Relaxed crystal structures

Nb3Te2 (C2/m), relaxed in r2SCAN+rVV10:
{"group": "C2/m", "cell": {"a": 14.4, "b": 3.636, "c": 13.847, "beta": 119.98}, "sites": [["Nb", "2a", 0, 0, 0], ["Nb", "4i", 0.6051, 0, 0.1943], ["Nb", "4i", 0.2368, 0, 0.1525], ["Nb", "4i", 0.9718, 0, 0.2344], ["Nb", "4i", 0.2304, 0, 0.383], ["Te", "4i", 0.6308, 0, 0.9569], ["Te", "4i", 0.8449, 0, 0.3313], ["Te", "4i", 0.5907, 0, 0.4045]]}

Nb5Te (Cmmm), relaxed in r2SCAN+rVV10:
{"group": "Cmmm", "cell": {"a": 4.572, "b": 13.742, "c": 3.501}, "sites": [["Nb", "2a", 0, 0, 0], ["Nb", "4i", 0, 0.328, 0], ["Nb", "4j", 0, 0.1636, 0.5], ["Te", "2c", 0.5, 0, 0.5]]}

Nb5Te (P2/m), no spin, relaxed in r2SCAN+rVV10:
{"group": "P2/m", "cell": {"a": 4.599, "b": 3.492, "c": 7.09, "beta": 104.45}, "sites": [["Nb", "1a", 0, 0, 0], ["Nb", "2m", 0.3108, 0, 0.658], ["Nb", "2n", 0.1815, 0.5, 0.328], ["Te", "1e", 0.5, 0.5, 0]]}

Nb2Te3 (P21/m), relaxed in r2SCAN+rVV10:
{"group": "P2_1/m", "cell": {"a": 7.065, "b": 3.66, "c": 9.834, "beta": 104.86}, "sites": [["Nb", "2e", 0.3241, 0.25, -0.0005], ["Nb", "2e", 0.1122, 0.25, 0.6341], ["Te", "2e", 0.5223, 0.25, 0.7933], ["Te", "2e", 0.9743, 0.25, 0.1576], ["Te", "2e", 0.7246, 0.25, 0.5128]]}

Nb2Te3 (C2/m), no spin, relaxed in r2SCAN+rVV10:
{"group": "C2/m", "cell": {"a": 15.155, "b": 3.696, "c": 10.548, "beta": 122.96}, "sites": [["Nb", "4i", 0.1685, 0, 0.3837], ["Nb", "4i", 0.2565, 0, 0.1267], ["Te", "4i", 0.09, 0, 0.8247], ["Te", "4i", 0.3727, 0, 0.4579], ["Te", "4i", 0.3759, 0, 0.8477]]}

Nb2Te (P4/nmm), relaxed in r2SCAN+rVV10:
{"group": "P4/nmm", "origin": 2, "cell": {"a": 3.48, "c": 10.699}, "sites": [["Nb", "2c", 0.25, 0.25, 0.0704], ["Nb", "2c", 0.25, 0.25, 0.7825], ["Te", "2c", 0.25, 0.25, 0.3528]]}

Nb2Te (C2/m), relaxed in r2SCAN+rVV10:
{"group": "C2/m", "cell": {"a": 14.773, "b": 3.516, "c": 9.635, "beta": 91.29}, "sites": [["Nb", "4i", 0.7607, 0, 0.8809], ["Nb", "4i", 0.2858, 0, 0.6364], ["Nb", "4i", 0.4188, 0, 0.9332], ["Nb", "4i", 0.102, 0, 0.8454], ["Te", "4i", 0.9279, 0, 0.7036], ["Te", "4i", 0.6375, 0, 0.625]]}
